Relaxed crystal structures

BC20BrF14 (P-1), relaxed in r2SCAN+D4:
{"group": "P-1", "cell": {"a": 9.021, "b": 10.066, "c": 10.893, "alpha": 70.87, "beta": 79.36, "gamma": 86.03}, "sites": [["B", "2i", 0.1965, 0.1814, 0.0774], ["C", "2i", 0.0372, 0.7506, 0.9922], ["C", "2i", 0.0503, 0.8276, 0.5825], ["C", "2i", 0.0597, 0.7737, 0.8487], ["C", "2i", 0.0786, 0.1884, 0.1985], ["C", "2i", 0.0812, 0.1607, 0.3299], ["C", "2i", 0.1085, 0.2226, 0.9595], ["C", "2i", 0.1513, 0.3736, 0.7225], ["C", "2i", 0.1589, 0.7063, 0.0695], ["C", "2i", 0.1689, 0.246, 0.8203], ["C", "2i", 0.1853, 0.7956, 0.6282], ["C", "2i", 0.1903, 0.7704, 0.7619], ["C", "2i", 0.192, 0.7802, 0.1492], ["C", "2i", 0.214, 0.3976, 0.5913], ["C", "2i", 0.2456, 0.5863, 0.069], ["C", "2i", 0.2524, 0.1424, 0.7778], ["C", "2i", 0.298, 0.2927, 0.5532], ["C", "2i", 0.3081, 0.7398, 0.2213], ["C", "2i", 0.3163, 0.1633, 0.6471], ["C", "2i", 0.3604, 0.5424, 0.1419], ["C", "2i", 0.3922, 0.6202, 0.2178], ["Br", "2i", 0.4044, 0.1394, 0.0716], ["F", "2i", 0.0447, 0.8485, 0.4561], ["F", "2i", 0.0769, 0.4806, 0.7546], ["F", "2i", 0.1136, 0.8962, 0.1546], ["F", "2i", 0.1969, 0.5226, 0.5017], ["F", "2i", 0.2065, 0.1196, 0.381], ["F", "2i", 0.2156, 0.5078, -0.0012], ["F", "2i", 0.2683, 0.0152, 0.8651], ["F", "2i", 0.3114, 0.7866, 0.5474], ["F", "2i", 0.3254, 0.743, 0.7975], ["F", "2i", 0.3416, 0.8153, 0.2918], ["F", "2i", 0.361, 0.3168, 0.428], ["F", "2i", 0.3932, 0.0607, 0.6114], ["F", "2i", 0.4407, 0.4277, 0.1391], ["F", "2i", 0.4954, 0.4185, 0.7144]]}

C4H4BBr (P21212), relaxed in r2SCAN+D4:
{"group": "P2_12_12", "cell": {"a": 6.566, "b": 5.379, "c": 7.897}, "sites": [["B", "2a", 0, 0, 0.2937], ["Br", "2a", 0, 0, 0.5347], ["C", "4c", 0.0971, 0.2011, 0.1758], ["C", "4c", 0.0572, 0.1217, 1.0182], ["H", "4c", 0.1741, 0.3728, 0.2054], ["H", "4c", 0.0979, 0.2168, 0.9018]]}

C8H10BN (P21), relaxed in r2SCAN+D4:
{"group": "P2_1", "cell": {"a": 8.211, "b": 6.212, "c": 7.727, "beta": 75.67}, "sites": [["B", "2a", 0.0614, 0.0857, 0.3328], ["N", "2a", 0.1263, -0.3591, 0.5633], ["C", "2a", 0.1717, 0.2588, 0.201], ["C", "2a", 0.0769, -0.1224, 0.2091], ["C", "2a", 0.2566, 0.1474, 0.0534], ["C", "2a", 0.197, -0.078, 0.0563], ["C", "2a", 0.3891, 0.2167, -0.0945], ["C", "2a", 0.2707, -0.2167, -0.0906], ["C", "2a", 0.4533, 0.078, -0.2301], ["C", "2a", 0.395, -0.1409, -0.2278], ["H", "2a", 0.2043, 0.4251, 0.2198], ["H", "2a", 0.0141, -0.2778, 0.2293], ["H", "2a", 0.4386, 0.3786, -0.0957], ["H", "2a", 0.2281, -0.3826, -0.0864], ["H", "2a", 0.5531, 0.1313, -0.3415], ["H", "2a", 0.1905, -0.2952, -0.3512], ["H", "2a", -0.1865, 0.0047, 0.4914], ["H", "2a", 0.4576, -0.2471, 0.6646], ["H", "2a", 0.1407, 0.0593, 0.4478], ["H", "2a", 0.1333, -0.25, 0.4623]]}

C10H8B2F2 (P-1), relaxed in r2SCAN+D4:
{"group": "P-1", "cell": {"a": 3.85, "b": 6.679, "c": 9.704, "alpha": 70.74, "beta": 72.42, "gamma": 95.49}, "sites": [["B", "2i", -0.0807, 0.2086, -0.1943], ["F", "2i", -0.0126, 0.4158, -0.2106], ["C", "2i", -0.0499, 0.0072, -0.063], ["C", "2i", -0.149, -0.174, -0.105], ["C", "2i", -0.2376, -0.1139, -0.2369], ["C", "2i", -0.2151, 0.1189, -0.3038], ["C", "2i", -0.3038, 0.2268, -0.4278], ["H", "2i", -0.2811, 0.4008, -0.4665], ["H", "2i", -0.3976, 0.1477, -0.4954], ["H", "2i", -0.1527, -0.3406, -0.0383], ["H", "2i", -0.3191, -0.2274, -0.2854]]}

H8SiBC4N (P-1), relaxed in r2SCAN+D4:
{"group": "P-1", "cell": {"a": 5.947, "b": 9.171, "c": 6.607, "alpha": 84.68, "beta": 57.91, "gamma": 72.63}, "sites": [["Si", "2i", 0.2918, 0.064, 0.0357], ["B", "2i", 0.1894, 0.2965, -0.0138], ["N", "2i", 0.0488, 0.4002, 0.2242], ["C", "2i", 0.1974, 0.2275, 0.644], ["C", "2i", -0.5431, 0.2539, 0.5634], ["C", "2i", 0.0192, 0.2582, 0.8908], ["C", "2i", -0.5353, 0.3016, 0.7513], ["H", "2i", -0.181, 0.2364, -0.015], ["H", "2i", 0.0682, 0.0362, 0.277], ["H", "2i", -0.369, 0.222, 0.3802], ["H", "2i", 0.1642, 0.1696, 0.5305], ["H", "2i", -0.3495, 0.3175, 0.7281], ["H", "2i", 0.023, 0.5155, 0.1965], ["H", "2i", 0.1604, 0.3704, 0.3049], ["H", "2i", -0.1443, 0.3909, 0.3466]]}

C8H8BNF2 (P21), relaxed in r2SCAN+D4:
{"group": "P2_1", "cell": {"a": 7.169, "b": 6.104, "c": 8.915, "beta": 73.42}, "sites": [["B", "2a", 0.0343, 0.0073, 0.3413], ["N", "2a", -0.1817, 0.0406, 0.4521], ["C", "2a", 0.1392, 0.2166, 0.2454], ["C", "2a", 0.0534, -0.1694, 0.2054], ["C", "2a", 0.2246, 0.149, 0.0957], ["C", "2a", 0.1692, -0.0797, 0.0706], ["C", "2a", 0.3476, 0.27, -0.0329], ["C", "2a", 0.2359, -0.1724, -0.0839], ["C", "2a", 0.4018, 0.1734, -0.1744], ["C", "2a", 0.3475, -0.047, -0.1989], ["H", "2a", 0.1628, 0.382, 0.28], ["H", "2a", -0.0018, -0.3353, 0.2075], ["H", "2a", 0.3923, 0.4361, -0.0184], ["H", "2a", 0.1944, -0.3367, -0.1071], ["H", "2a", -0.2764, 0.0873, 0.3924], ["H", "2a", -0.2356, -0.099, 0.5111], ["H", "2a", -0.187, 0.1601, 0.5336], ["H", "2a", 0.133, -0.0458, 0.4278], ["F", "2a", 0.5061, 0.2817, -0.3035], ["F", "2a", 0.4142, -0.122, -0.3484]]}

C6H8BN3 (Cc), relaxed in r2SCAN+D4:
{"group": "Cc", "cell": {"a": 15.734, "b": 5.523, "c": 7.746, "beta": 99.8}, "sites": [["B", "4a", 0.0097, 0.248, 0.0917], ["N", "4a", 0.108, 0.2394, 0.1151], ["N", "4a", -0.2889, 0.3504, -0.032], ["N", "4a", -0.2893, 0.1427, 0.0565], ["C", "4a", -0.0485, 0.4297, -0.0044], ["C", "4a", -0.045, 0.0498, 0.1718], ["C", "4a", -0.1331, 0.3561, 0.0108], ["C", "4a", -0.1346, 0.1387, 0.1083], ["C", "4a", -0.2153, 0.4545, -0.0545], ["C", "4a", -0.2128, 0.0419, 0.1256], ["H", "4a", -0.037, 0.5858, -0.0814], ["H", "4a", -0.0367, -0.1381, 0.1318], ["H", "4a", -0.2227, 0.6214, -0.1295], ["H", "4a", -0.2171, -0.1258, 0.1967], ["H", "4a", -0.032, -0.0397, -0.1846], ["H", "4a", 0.1353, 0.1991, 0.2431], ["H", "4a", 0.1349, 0.4031, 0.0819], ["H", "4a", 0.1303, 0.1039, 0.042]]}

C7H10BN3 (Cc), relaxed in r2SCAN+D4:
{"group": "Cc", "cell": {"a": 15.953, "b": 5.497, "c": 9.981, "beta": 111.29}, "sites": [["B", "4a", 0.0065, -0.0929, 0.0146], ["N", "4a", 0.1109, -0.0411, 0.0999], ["N", "4a", -0.28, 0.106, 0.0216], ["N", "4a", -0.2705, -0.1235, 0.0869], ["C", "4a", -0.0606, 0.1358, -0.0278], ["C", "4a", -0.0402, -0.2649, 0.0976], ["C", "4a", -0.1348, 0.0686, 0.0007], ["C", "4a", -0.1224, -0.1652, 0.0761], ["C", "4a", -0.2175, 0.1891, -0.0213], ["C", "4a", -0.1961, -0.2448, 0.1133], ["C", "4a", -0.0042, -0.227, -0.1381], ["H", "4a", -0.0585, 0.3024, -0.0846], ["H", "4a", -0.0202, -0.4398, 0.1497], ["H", "4a", -0.2304, 0.3679, -0.0714], ["H", "4a", -0.1929, -0.4186, 0.1673], ["H", "4a", 0.1252, -0.043, 0.2076], ["H", "4a", 0.1339, 0.1242, 0.0784], ["H", "4a", 0.1492, -0.1763, 0.0757], ["H", "4a", -0.074, -0.2727, -0.2006], ["H", "4a", 0.0182, -0.1063, -0.2057], ["H", "4a", 0.036, -0.3932, -0.1175]]}

C8H10BN (P-1), relaxed in r2SCAN+D4:
{"group": "P-1", "cell": {"a": 5.988, "b": 8.094, "c": 9.632, "alpha": 109.01, "beta": 125.97, "gamma": 84.12}, "sites": [["B", "2i", -0.1161, 0.2203, 0.3525], ["N", "2i", -0.0654, 0.2509, 0.5442], ["C", "2i", 0.2046, 0.0923, 0.2838], ["C", "2i", -0.3554, 0.4731, -0.0762], ["C", "2i", -0.0362, -0.04, 0.1822], ["C", "2i", -0.221, 0.0165, 0.2198], ["C", "2i", 0.1787, 0.2425, 0.3851], ["C", "2i", -0.3468, 0.3451, 0.2626], ["C", "2i", -0.279, 0.3959, 0.0484], ["C", "2i", -0.4189, 0.4182, 0.1342], ["H", "2i", -0.1106, 0.3143, 0.0871], ["H", "2i", -0.0608, -0.1659, 0.0853], ["H", "2i", -0.4181, -0.0617, 0.1469], ["H", "2i", 0.3347, 0.3566, 0.469], ["H", "2i", -0.4846, 0.3717, 0.3052], ["H", "2i", 0.2468, 0.5462, 0.1383], ["H", "2i", -0.032, 0.6253, 0.3692], ["H", "2i", -0.2471, 0.2385, 0.5289], ["H", "2i", 0.0545, 0.1657, 0.611], ["H", "2i", -0.6273, 0.0672, 0.2695]]}

C12H14BN (P1), relaxed in r2SCAN+D4:
{"group": "P1", "cell": {"a": 5.854, "b": 7.227, "c": 10.871, "alpha": 60.08, "beta": 134.04, "gamma": 127.62}, "sites": [["B", "1a", -0.0916, 0.3393, -0.4452], ["N", "1a", -0.2006, 0.1788, -0.5567], ["C", "1a", -0.0297, 0.0747, -0.0088], ["C", "1a", 0.0151, -0.1378, 0.0401], ["C", "1a", -0.0275, 0.1348, 0.0917], ["C", "1a", -0.0704, -0.3287, 0.1443], ["C", "1a", -0.0789, 0.2154, -0.1711], ["C", "1a", 0.1366, -0.1366, -0.0394], ["C", "1a", -0.02, 0.1876, -0.2604], ["C", "1a", 0.1191, 0.0171, -0.1808], ["C", "1a", 0.2461, 0.5886, -0.4182], ["C", "1a", -0.3873, 0.4308, -0.555], ["C", "1a", 0.1509, 0.7599, -0.4751], ["C", "1a", -0.2283, 0.6667, -0.5618], ["H", "1a", 0.0121, 0.0319, 0.214], ["H", "1a", -0.1898, -0.3418, 0.1935], ["H", "1a", -0.0774, 0.2848, 0.0487], ["H", "1a", -0.0244, -0.4767, 0.1781], ["H", "1a", -0.1626, 0.3506, -0.2201], ["H", "1a", 0.2251, -0.2698, 0.0119], ["H", "1a", 0.2069, 0.0073, -0.2377], ["H", "1a", 0.5176, 0.6228, -0.3445], ["H", "1a", -0.6675, 0.3323, -0.6133], ["H", "1a", 0.3277, 0.9434, -0.4544], ["H", "1a", -0.3602, 0.7774, -0.6244], ["H", "1a", -0.309, 0.2491, -0.6833], ["H", "1a", 0.0075, 0.1642, -0.5141], ["H", "1a", -0.3854, 0.0123, -0.5525]]}

C12H13BNF (P1), relaxed in r2SCAN+D4:
{"group": "P1", "cell": {"a": 6.015, "b": 7.251, "c": 10.839, "alpha": 60.33, "beta": 133.79, "gamma": 128.28}, "sites": [["B", "1a", -0.0972, 0.3372, -0.4481], ["N", "1a", -0.2283, 0.18, -0.5711], ["C", "1a", -0.0286, 0.0706, -0.0086], ["C", "1a", 0.0301, -0.1349, 0.0443], ["C", "1a", -0.0371, 0.129, 0.0883], ["C", "1a", -0.0334, -0.3205, 0.1568], ["C", "1a", -0.0789, 0.2092, -0.1711], ["C", "1a", 0.1409, -0.1341, -0.0392], ["C", "1a", -0.0239, 0.1847, -0.2633], ["C", "1a", 0.1087, 0.0163, -0.1825], ["C", "1a", 0.2381, 0.5871, -0.4222], ["C", "1a", -0.3744, 0.4308, -0.5469], ["C", "1a", 0.1568, 0.7599, -0.4724], ["C", "1a", -0.2102, 0.6677, -0.5524], ["H", "1a", 0.0038, 0.0307, 0.2115], ["H", "1a", -0.1432, -0.3332, 0.2096], ["H", "1a", -0.0947, 0.2743, 0.0422], ["H", "1a", 0.0234, -0.4628, 0.1947], ["H", "1a", -0.1668, 0.3388, -0.2204], ["H", "1a", 0.2236, -0.2644, 0.0054], ["F", "1a", 0.1954, 0.0036, -0.2648], ["H", "1a", 0.4992, 0.6199, -0.3549], ["H", "1a", -0.6464, 0.3323, -0.599], ["H", "1a", 0.3351, 0.9442, -0.4515], ["H", "1a", -0.3297, 0.78, -0.6087], ["H", "1a", -0.3181, 0.2609, -0.6941], ["H", "1a", -0.0378, 0.1517, -0.5283], ["H", "1a", -0.4263, 0.0176, -0.576]]}

C12H11BNF3 (P1), relaxed in r2SCAN+rVV10:
{"group": "P1", "cell": {"a": 5.998, "b": 5.226, "c": 8.771, "alpha": 87.06, "beta": 94.67, "gamma": 98.35}, "sites": [["B", "1a", -0.055, -0.4099, -0.3553], ["N", "1a", 0.078, -0.6519, -0.3701], ["C", "1a", -0.0735, 0.0521, -0.0112], ["C", "1a", 0.1403, 0.0205, 0.0796], ["C", "1a", -0.2148, 0.2225, 0.0164], ["C", "1a", 0.2191, 0.1553, 0.2041], ["C", "1a", -0.1269, -0.108, -0.1436], ["C", "1a", 0.006, -0.2738, -0.1922], ["C", "1a", 0.2079, -0.2958, -0.0946], ["C", "1a", 0.2755, -0.1642, 0.0324], ["C", "1a", 0.0002, -0.2128, -0.5009], ["C", "1a", -0.3211, -0.5005, -0.3973], ["C", "1a", -0.1932, -0.199, -0.5885], ["C", "1a", -0.3855, -0.371, -0.5264], ["F", "1a", 0.3413, -0.4685, -0.1337], ["F", "1a", 0.411, 0.1291, 0.2843], ["F", "1a", 0.1179, 0.3275, 0.2665], ["H", "1a", -0.1846, 0.3547, 0.1089], ["H", "1a", -0.3654, 0.2322, -0.0591], ["H", "1a", -0.2845, -0.0858, -0.2102], ["H", "1a", 0.4311, -0.1946, 0.0978], ["H", "1a", -0.2129, -0.0825, -0.6938], ["H", "1a", 0.1626, -0.1072, -0.5288], ["H", "1a", -0.4344, -0.6421, -0.3349], ["H", "1a", -0.554, -0.3876, -0.5843], ["H", "1a", 0.0555, -0.7883, -0.2827], ["H", "1a", 0.2473, -0.5962, -0.3743], ["H", "1a", 0.0189, -0.7459, -0.4674]]}

C11H10BN2F3 (P1), relaxed in r2SCAN+rVV10:
{"group": "P1", "cell": {"a": 5.975, "b": 5.199, "c": 8.75, "alpha": 87.76, "beta": 93.92, "gamma": 98.81}, "sites": [["B", "1a", -0.0544, -0.4096, -0.3561], ["N", "1a", 0.0842, -0.6476, -0.371], ["N", "1a", 0.2668, -0.1662, 0.0317], ["C", "1a", -0.0769, 0.0539, -0.0091], ["C", "1a", 0.1373, 0.0146, 0.0766], ["C", "1a", -0.216, 0.2249, 0.0229], ["C", "1a", 0.2246, 0.1471, 0.2019], ["C", "1a", -0.1321, -0.1048, -0.143], ["C", "1a", 0.0016, -0.2702, -0.1926], ["C", "1a", 0.1994, -0.2875, -0.0899], ["C", "1a", 0.0006, -0.2134, -0.5021], ["C", "1a", -0.3209, -0.5075, -0.3971], ["C", "1a", -0.1931, -0.206, -0.5894], ["C", "1a", -0.3856, -0.3811, -0.5261], ["F", "1a", 0.3334, -0.4618, -0.1275], ["F", "1a", 0.4151, 0.1152, 0.2785], ["F", "1a", 0.128, 0.324, 0.2656], ["H", "1a", -0.1848, 0.355, 0.1178], ["H", "1a", -0.369, 0.234, -0.0495], ["H", "1a", -0.289, -0.0816, -0.2091], ["H", "1a", -0.2141, -0.0941, -0.6956], ["H", "1a", 0.1638, -0.1068, -0.5316], ["H", "1a", -0.4341, -0.6505, -0.3338], ["H", "1a", -0.5538, -0.4013, -0.5842], ["H", "1a", 0.0643, -0.7821, -0.2829], ["H", "1a", 0.2538, -0.5858, -0.3765], ["H", "1a", 0.0267, -0.7465, -0.4679]]}

C12H11BNF3 (P1), relaxed in r2SCAN+rVV10:
{"group": "P1", "cell": {"a": 5.784, "b": 5.326, "c": 9.417, "alpha": 96.61, "beta": 95.56, "gamma": 104.42}, "sites": [["B", "1a", -0.0559, -0.3869, -0.3558], ["N", "1a", -0.0568, -0.6926, -0.3641], ["C", "1a", -0.4909, -0.3494, -0.0649], ["C", "1a", -0.1157, 0.0158, 0.0189], ["C", "1a", -0.4791, -0.0556, 0.1479], ["C", "1a", -0.3638, -0.1225, 0.0377], ["C", "1a", 0.0286, 0.2226, 0.1105], ["C", "1a", -0.0237, -0.0872, -0.1075], ["C", "1a", -0.1475, -0.2957, -0.2069], ["C", "1a", 0.2043, -0.2207, -0.3859], ["C", "1a", 0.1791, -0.1409, -0.5158], ["C", "1a", -0.3831, -0.4238, -0.176], ["C", "1a", -0.0734, -0.2286, -0.5857], ["C", "1a", -0.2204, -0.3631, -0.5017], ["F", "1a", -0.5099, -0.6373, -0.2722], ["F", "1a", -0.3969, 0.1473, 0.2494], ["F", "1a", -0.6933, -0.1914, 0.1691], ["H", "1a", -0.6743, -0.4497, -0.0547], ["H", "1a", 0.2117, 0.3002, 0.09], ["H", "1a", -0.0252, 0.3151, 0.2053], ["H", "1a", 0.3779, -0.172, -0.3196], ["H", "1a", -0.1256, -0.188, -0.6931], ["H", "1a", 0.3224, -0.0244, -0.5658], ["H", "1a", -0.2197, -0.8098, -0.3512], ["H", "1a", -0.4125, -0.4436, -0.5348], ["H", "1a", 0.1588, 0.0147, -0.1217], ["H", "1a", 0.0682, -0.727, -0.2902], ["H", "1a", -0.0186, -0.7629, -0.4619]]}

C12H9BNF5 (P1), relaxed in r2SCAN+rVV10:
{"group": "P1", "cell": {"a": 5.361, "b": 5.922, "c": 10.087, "alpha": 105.97, "beta": 94.26, "gamma": 107.1}, "sites": [["B", "1a", -0.0589, -0.3986, -0.3534], ["N", "1a", -0.071, -0.6863, -0.387], ["C", "1a", -0.4988, -0.351, -0.0599], ["C", "1a", -0.0883, 0.0253, 0.0255], ["C", "1a", -0.4679, -0.0453, 0.1561], ["C", "1a", -0.3532, -0.1165, 0.0447], ["C", "1a", 0.0788, 0.2388, 0.1188], ["C", "1a", -0.0029, -0.081, -0.104], ["C", "1a", -0.1439, -0.2996, -0.204], ["C", "1a", 0.23, -0.2316, -0.3688], ["C", "1a", 0.1872, -0.1551, -0.4778], ["C", "1a", -0.3925, -0.4289, -0.1725], ["C", "1a", -0.0914, -0.2468, -0.5449], ["C", "1a", -0.2512, -0.3892, -0.4836], ["F", "1a", -0.5365, -0.6513, -0.2711], ["F", "1a", -0.3678, 0.1619, 0.2605], ["F", "1a", -0.6962, -0.1798, 0.1761], ["F", "1a", -0.1541, -0.1759, -0.656], ["F", "1a", 0.3659, -0.0009, -0.529], ["H", "1a", -0.6928, -0.4576, -0.0478], ["H", "1a", 0.2726, 0.3215, 0.0958], ["H", "1a", 0.0326, 0.332, 0.2171], ["H", "1a", 0.4226, -0.1758, -0.3051], ["H", "1a", -0.2566, -0.8005, -0.3896], ["H", "1a", -0.4623, -0.4763, -0.5194], ["H", "1a", 0.1892, 0.0258, -0.1195], ["H", "1a", 0.0591, -0.7127, -0.3187], ["H", "1a", -0.0251, -0.7459, -0.484]]}

C11H9BN2F4 (P1), relaxed in r2SCAN+rVV10:
{"group": "P1", "cell": {"a": 5.295, "b": 6.059, "c": 9.604, "alpha": 107.95, "beta": 102.24, "gamma": 107.36}, "sites": [["B", "1a", -0.0588, -0.4364, -0.3424], ["N", "1a", -0.0397, -0.7003, -0.3491], ["N", "1a", -0.4427, -0.3468, -0.0369], ["C", "1a", -0.0867, 0.0759, 0.0233], ["C", "1a", -0.4659, 0.0128, 0.1367], ["C", "1a", -0.3343, -0.0858, 0.0442], ["C", "1a", 0.0688, 0.3223, 0.1145], ["C", "1a", -0.0045, -0.0482, -0.1034], ["C", "1a", -0.1247, -0.3008, -0.1896], ["C", "1a", 0.2256, -0.2565, -0.3529], ["C", "1a", 0.1419, -0.2073, -0.4764], ["C", "1a", -0.339, -0.4303, -0.1392], ["C", "1a", -0.1614, -0.3368, -0.561], ["C", "1a", -0.2972, -0.4828, -0.4991], ["F", "1a", -0.4585, -0.6868, -0.2186], ["F", "1a", -0.6804, -0.1338, 0.1612], ["F", "1a", -0.2662, -0.2942, -0.6862], ["F", "1a", 0.2998, -0.05, -0.5277], ["H", "1a", -0.4147, 0.2116, 0.1965], ["H", "1a", 0.2413, 0.4276, 0.0868], ["H", "1a", 0.0287, 0.4233, 0.2163], ["H", "1a", 0.4402, -0.1701, -0.2748], ["H", "1a", -0.2294, -0.8315, -0.3665], ["H", "1a", -0.5218, -0.5914, -0.5456], ["H", "1a", 0.1692, 0.0695, -0.1252], ["H", "1a", 0.0997, -0.6755, -0.2485], ["H", "1a", 0.0284, -0.773, -0.4374]]}

C12H11BNF3 (P1), relaxed in r2SCAN+D4:
{"group": "P1", "cell": {"a": 5.838, "b": 5.342, "c": 9.493, "alpha": 96.76, "beta": 94.93, "gamma": 104.1}, "sites": [["B", "1a", -0.0558, -0.387, -0.3549], ["N", "1a", -0.0543, -0.6911, -0.362], ["C", "1a", -0.489, -0.3467, -0.065], ["C", "1a", -0.1192, 0.0148, 0.0167], ["C", "1a", -0.4787, -0.0549, 0.1466], ["C", "1a", -0.3642, -0.1218, 0.0366], ["C", "1a", 0.0223, 0.221, 0.1063], ["C", "1a", -0.0274, -0.0887, -0.1091], ["C", "1a", -0.1487, -0.2954, -0.2073], ["C", "1a", 0.2013, -0.2223, -0.3857], ["C", "1a", 0.1772, -0.1431, -0.5143], ["C", "1a", -0.3819, -0.4215, -0.1758], ["C", "1a", -0.0718, -0.2291, -0.5825], ["C", "1a", -0.2171, -0.3634, -0.499], ["F", "1a", -0.5061, -0.634, -0.2704], ["F", "1a", -0.3979, 0.1458, 0.2476], ["F", "1a", -0.6911, -0.1882, 0.1682], ["H", "1a", -0.6697, -0.4463, -0.0537], ["H", "1a", 0.2028, 0.2978, 0.0845], ["H", "1a", -0.0313, 0.3136, 0.2005], ["H", "1a", 0.3723, -0.1753, -0.3208], ["H", "1a", -0.123, -0.1873, -0.6883], ["H", "1a", 0.319, -0.0285, -0.5646], ["H", "1a", -0.2145, -0.8073, -0.3481], ["H", "1a", -0.4065, -0.4423, -0.531], ["H", "1a", 0.1529, 0.0115, -0.1239], ["H", "1a", 0.0692, -0.7235, -0.2889], ["H", "1a", -0.0154, -0.7623, -0.4587]]}

C8H10BN (P21/c), relaxed in r2SCAN+D4:
{"group": "P2_1/n", "cell": {"a": 13.062, "b": 8.266, "c": 6.758, "beta": 103.56}, "sites": [["B", "4e", 0.2943, 0.0624, -0.0799], ["N", "4e", 0.3505, 0.1018, -0.2645], ["C", "4e", 0.0896, 0.0136, -0.0908], ["C", "4e", 0.0954, 0.06, 0.1181], ["C", "4e", -0.0117, -0.0463, -0.2023], ["C", "4e", 0.1739, 0.0207, -0.1784], ["C", "4e", 0.3249, 0.2059, 0.0861], ["C", "4e", 0.3551, -0.0875, 0.0544], ["C", "4e", 0.3841, 0.1439, 0.2595], ["C", "4e", 0.3982, -0.0321, 0.2435], ["H", "4e", 0.1695, 0.1077, 0.2053], ["H", "4e", -0.0184, -0.0825, -0.3594], ["H", "4e", 0.1551, -0.0196, -0.3371], ["H", "4e", 0.306, 0.3337, 0.0743], ["H", "4e", 0.3571, -0.2145, 0.0142], ["H", "4e", 0.4184, 0.2133, 0.3953], ["H", "4e", 0.4367, -0.1068, 0.3721], ["H", "4e", 0.4306, 0.105, -0.2116], ["H", "4e", 0.328, 0.2112, -0.3311], ["H", "4e", 0.335, 0.0166, -0.3763]]}

C8H10BN (P-1), relaxed in r2SCAN+D4:
{"group": "P-1", "cell": {"a": 5.061, "b": 6.018, "c": 13.189, "alpha": 87.54, "beta": 78.48, "gamma": 108.62}, "sites": [["B", "2i", -0.0103, 0.2026, 0.2871], ["N", "2i", 0.3048, 0.1797, 0.277], ["C", "2i", -0.0882, 0.0165, 0.1101], ["C", "2i", 0.1528, 0.1976, 0.0426], ["C", "2i", -0.2354, -0.1801, 0.0597], ["C", "2i", -0.169, 0.0202, 0.2151], ["C", "2i", 0.0108, 0.4766, 0.264], ["C", "2i", -0.169, 0.1527, 0.4092], ["C", "2i", -0.1173, 0.54, 0.3526], ["C", "2i", -0.223, 0.3478, 0.4392], ["H", "2i", 0.2641, 0.3531, 0.0753], ["H", "2i", -0.4149, -0.3186, 0.1089], ["H", "2i", -0.3551, -0.131, 0.253], ["H", "2i", 0.0896, 0.5956, 0.1921], ["H", "2i", -0.2322, -0.0061, 0.4632], ["H", "2i", -0.1494, 0.7085, 0.3618], ["H", "2i", -0.3297, 0.3688, 0.5164], ["H", "2i", 0.4347, 0.2987, 0.3141], ["H", "2i", 0.4169, 0.1968, 0.2022], ["H", "2i", 0.287, 0.0169, 0.3087]]}
